Relaxed surfaces of Ru2BaCa2O7 (Cmc21)

Miller indices refer to the conventional cell with roughly a = 19.6 Å, b = 5.6 Å, c = 5.5 Å. A slab's termination, or an adsorbate's site, needn't be the most stable one. Unless it was free, the lattice is the bulk crystal's, which may come from another functional.

A (100) slab (4 Ba, 8 Ca, 28 O and 8 Ru atoms, net moment 16 μB), relaxed in r2SCAN+rVV10:
48
Lattice="5.5299 0 0 0 5.6103 0 0 0 33.5332" pbc="T T F"
O 2.661 1.739 7.886
O 5.426 3.871 7.886
Ca 0.212 1.556 8.205
Ca 2.977 4.054 8.205
O 4.336 0.178 9.503
O 1.571 5.432 9.503
Ru 2.781 1.397 9.789
Ru 0.016 4.214 9.789
O 1.229 2.643 9.969
O 3.994 2.967 9.969
O 2.763 1.207 11.833
O 5.528 4.403 11.833
Ba 5.476 1.419 11.88
Ba 2.711 4.191 11.88
O 1.312 2.753 13.759
O 4.077 2.857 13.759
Ru 2.747 1.394 13.896
Ru 5.512 4.216 13.896
O 4.188 0.058 14.149
O 1.423 5.552 14.149
Ca 0.041 1.535 15.53
Ca 2.806 4.075 15.53
O 2.708 1.7 15.831
O 5.473 3.91 15.831
O 5.473 1.105 17.702
O 2.708 4.506 17.702
Ca 2.806 1.27 18.003
Ca 0.041 4.34 18.003
O 1.423 2.747 19.385
O 4.188 2.863 19.385
Ru 5.512 1.411 19.637
Ru 2.747 4.2 19.637
O 4.077 0.052 19.774
O 1.312 5.558 19.774
Ba 2.711 1.386 21.653
O 5.528 1.598 21.7
O 2.763 4.013 21.7
Ba 5.476 4.225 21.653
O 3.994 0.162 23.564
O 1.229 5.448 23.564
Ru 0.016 1.408 23.744
Ru 2.781 4.202 23.744
O 1.571 2.627 24.031
O 4.336 2.984 24.031
Ca 2.977 1.249 25.329
Ca 0.212 4.361 25.329
O 5.426 1.066 25.647
O 2.661 4.544 25.647

A (001) slab (4 Ba, 8 Ca, 28 O and 8 Ru atoms, net moment 20 μB), relaxed in r2SCAN+rVV10 with the first 20 atoms held:
48
Lattice="5.6103 0 0 2.8052 9.8042 0 0 0 26.7117" pbc="T T F"
Ba 4.191 0 11.937
O 1.702 3.965 11.921
O 4.507 5.84 11.921
O 1.215 0 11.969
Ru 1.396 2.034 11.969
Ca 4.081 3.663 12.045
Ca 6.886 6.141 12.045
Ru 4.201 7.77 11.969
O 2.874 1.893 13.282
O 5.679 7.911 13.282
O 5.689 2.296 13.43
O 2.884 7.508 13.43
Ba 1.419 0 14.702
O 4.396 0 14.734
Ru 4.214 2.034 14.734
O 3.908 3.965 14.686
O 6.713 5.84 14.686
Ru 7.019 7.77 14.734
Ca 1.529 3.663 14.81
Ca 4.334 6.141 14.81
O 5.864 2.265 8.177
O 3.059 7.539 8.177
Ba 1.48 0 8.844
O 4.434 0 9.103
Ru 4.387 2.048 9.248
Ru 7.192 7.756 9.248
O 3.903 3.923 9.374
O 6.708 5.881 9.374
Ca 1.544 3.725 9.496
Ca 4.349 6.079 9.496
O 2.659 1.812 10.37
O 5.465 7.993 10.37
O 5.39 2.254 10.867
O 2.585 7.55 10.867
O 2.757 1.883 15.971
O 5.562 7.922 15.971
O 5.438 2.186 16.285
O 2.633 7.618 16.285
O 1.573 3.966 17.241
O 4.378 5.838 17.241
Ca 3.906 3.698 17.304
Ca 6.712 6.106 17.304
O 1.188 0 17.646
Ru 1.42 2.03 17.6
Ru 4.225 7.774 17.6
Ba 4.116 0 17.683
O 2.886 2.09 18.697
O 5.691 7.714 18.697

A (011) slab (12 Ba, 24 Ca, 84 O and 24 Ru atoms, net moment 64 μB), relaxed in r2SCAN+rVV10 with the first 48 atoms held:
144
Lattice="7.8776 0 0 0 19.6084 0 0 0 26.0664" pbc="T T F"
O 5.06 3.965 11.838
O 5.06 15.644 11.838
O 1.076 0 11.951
O 6.85 1.893 11.985
Ca 1.086 6.141 12.048
Ba 0.932 9.804 12.048
Ca 1.086 13.467 12.048
O 6.85 17.716 11.985
Ru 0.946 2.034 12.078
Ru 4.876 2.034 12.087
O 6.961 7.508 12.083
O 2.813 7.911 12.081
Ba 4.846 9.804 12.072
O 2.813 11.697 12.081
O 6.961 12.1 12.083
Ru 0.946 17.574 12.078
Ru 4.876 17.574 12.087
O 4.747 0 12.215
O 2.91 2.296 12.194
Ca 4.844 6.141 12.226
Ca 4.844 13.467 12.226
O 2.91 17.313 12.194
O 0.695 3.965 12.259
O 0.695 15.644 12.259
O 3.063 5.84 13.808
O 3.063 13.769 13.808
O 6.956 9.804 13.92
Ba 2.849 0 14.041
Ba 6.811 0 14.017
Ca 6.965 3.663 14.017
Ru 6.826 7.77 14.047
O 4.852 7.911 13.954
O 4.852 11.697 13.954
Ru 6.826 11.838 14.047
Ca 6.965 15.946 14.017
O 0.816 1.893 14.05
O 4.963 2.296 14.052
Ru 2.878 7.77 14.056
Ru 2.878 11.838 14.056
O 4.963 17.313 14.052
O 0.816 17.716 14.05
Ca 2.846 3.663 14.195
O 6.575 5.84 14.228
O 0.912 7.508 14.163
O 2.749 9.804 14.184
O 0.912 12.1 14.163
O 6.575 13.769 14.228
Ca 2.846 15.946 14.195
O 4.988 0 7.969
Ru 0.985 2.033 7.995
O 2.96 1.959 8.004
Ru 4.921 2.013 8.012
Ru 0.985 17.575 7.995
O 2.96 17.65 8.004
Ru 4.921 17.595 8.012
O 0.922 0 8.072
O 6.888 2.107 8.12
O 3.032 7.582 8.09
O 6.762 7.819 8.066
Ba 0.91 9.804 8.114
Ba 4.916 9.804 8.092
O 6.762 11.789 8.066
O 3.032 12.026 8.09
O 6.888 17.501 8.12
O 1.085 3.902 8.194
O 1.085 15.706 8.194
O 4.864 3.903 8.405
Ca 4.99 6.119 8.44
Ca 4.99 13.489 8.44
O 4.864 15.705 8.405
Ca 1.03 6.079 8.478
Ca 1.03 13.53 8.478
Ba 2.914 0 9.916
Ba 6.883 0 9.941
Ca 3.012 3.572 9.95
O 7.028 5.826 9.876
O 3.073 9.804 9.908
O 7.028 13.783 9.876
Ca 3.012 16.037 9.95
O 0.956 7.953 9.956
O 0.956 11.656 9.956
Ca 6.808 3.583 10.095
Ru 2.931 7.791 10.058
Ru 6.861 7.77 10.064
O 6.717 9.804 10.125
Ru 2.931 11.817 10.058
Ru 6.861 11.839 10.064
Ca 6.808 16.025 10.095
O 4.824 1.879 10.175
O 1.027 2.134 10.178
O 2.706 5.822 10.198
O 4.892 7.55 10.247
O 4.892 12.059 10.247
O 2.706 13.787 10.198
O 1.027 17.474 10.178
O 4.824 17.729 10.175
O 1.075 3.991 15.917
O 1.075 15.617 15.917
O 4.957 0 16.02
O 2.871 1.907 16.031
O 6.814 2.21 16.042
O 2.93 7.656 15.96
O 6.77 7.908 15.966
O 6.77 11.7 15.966
O 2.93 11.952 15.96
O 6.814 17.398 16.042
O 2.871 17.702 16.031
Ru 0.892 2.012 16.082
Ru 4.851 2.033 16.073
Ca 4.935 6.228 16.094
Ca 4.935 13.38 16.094
Ru 0.892 17.597 16.082
Ru 4.851 17.576 16.073
O 0.782 0 16.232
O 4.68 3.991 16.227
Ca 0.852 6.242 16.246
Ba 0.892 9.804 16.187
Ba 4.809 9.804 16.171
Ca 0.852 13.366 16.246
O 4.68 15.618 16.227
Ca 2.825 3.703 17.671
Ca 2.825 15.906 17.671
Ca 6.714 3.688 17.756
O 6.836 5.897 17.753
O 6.836 13.711 17.753
Ca 6.714 15.92 17.756
O 2.751 5.897 17.947
O 2.751 13.712 17.947
Ba 2.897 0 17.97
Ba 6.766 0 18.006
O 2.898 9.804 18.048
O 4.848 2.015 18.082
O 0.878 2.225 18.057
O 4.824 7.708 18.095
O 0.874 7.846 18.072
Ru 2.854 7.774 18.144
Ru 6.784 7.799 18.134
O 0.874 11.763 18.072
Ru 2.854 11.834 18.144
Ru 6.784 11.809 18.134
O 4.824 11.9 18.095
O 0.878 17.383 18.057
O 4.848 17.593 18.082
O 6.729 9.804 18.167

A (111) slab (6 Ba, 12 Ca, 42 O and 12 Ru atoms, net moment 32 μB), relaxed in r2SCAN+rVV10 with the first 26 atoms held:
72
Lattice="7.8776 0 0 -1.9978 10 0 0 0 27.3605" pbc="T T F"
Ba 2.95 9.813 11.738
Ba -0.964 9.808 11.761
O 3.066 1.662 12.143
O 6.796 2.057 12.224
Ca 4.794 3.404 12.459
Ca 1.036 3.369 12.633
O 0.819 5.58 12.682
O 5.185 5.497 13.094
O -0.97 7.582 13.234
Ru 1.004 7.423 13.306
Ru 4.933 7.425 13.297
O 2.97 7.146 13.359
O 4.804 9.444 13.573
O 1.133 9.392 13.832
O 1.028 1.293 13.979
Ru 3.001 1.412 14.107
Ru 6.931 1.414 14.099
O 2.817 3.353 14.244
O 4.967 1.647 14.263
O 7.183 3.271 14.656
Ca -1.086 5.446 14.878
Ca 3.034 5.411 15.052
O 0.916 6.78 15.181
O 5.064 7.175 15.259
Ba -0.932 9.037 15.599
Ba 3.031 9.033 15.623
Ba 4.957 0.737 7.984
O 6.804 2.726 8.327
O 2.966 2.873 8.397
Ca 0.88 4.06 8.855
Ca 4.894 4.181 9.043
O 4.752 6.356 9.104
O 2.921 8.411 9.205
O 1.035 6.275 9.31
Ru 0.93 8.2 9.349
Ru 4.913 8.195 9.359
O -1.015 8.096 9.523
O 2.902 0.202 9.589
O 6.926 0.209 9.783
O 4.916 2.085 10.184
Ru 2.925 2.194 10.185
Ru 6.901 2.219 10.2
O 0.973 2.387 10.415
O 6.732 4.15 10.522
O 3.142 4.074 10.813
Ca 2.835 6.29 10.948
Ca -0.914 6.257 11.118
O 4.799 7.713 11.411
O 1.09 7.963 11.45
O 6.963 0.884 15.96
O 2.993 1.122 15.997
Ca 0.931 2.557 16.338
Ca 5.06 2.507 16.551
O 4.812 4.753 16.576
O 1.259 4.683 16.828
O -0.916 6.411 17.113
O 3.018 6.757 17.122
Ru 1.021 6.606 17.204
Ru 5.02 6.641 17.226
O 1.008 8.613 17.626
O 5.036 8.623 17.818
Ru 3.018 0.621 18.048
O 1.075 0.716 17.972
O 5.018 0.432 18.116
Ru 7.017 0.619 18.063
O 6.917 2.564 18.111
O 3.198 2.471 18.3
Ca 3.034 4.65 18.372
Ca -0.843 4.771 18.643
O 4.913 5.949 19.021
O 1.181 6.068 19.078
Ba 2.978 8.084 19.389
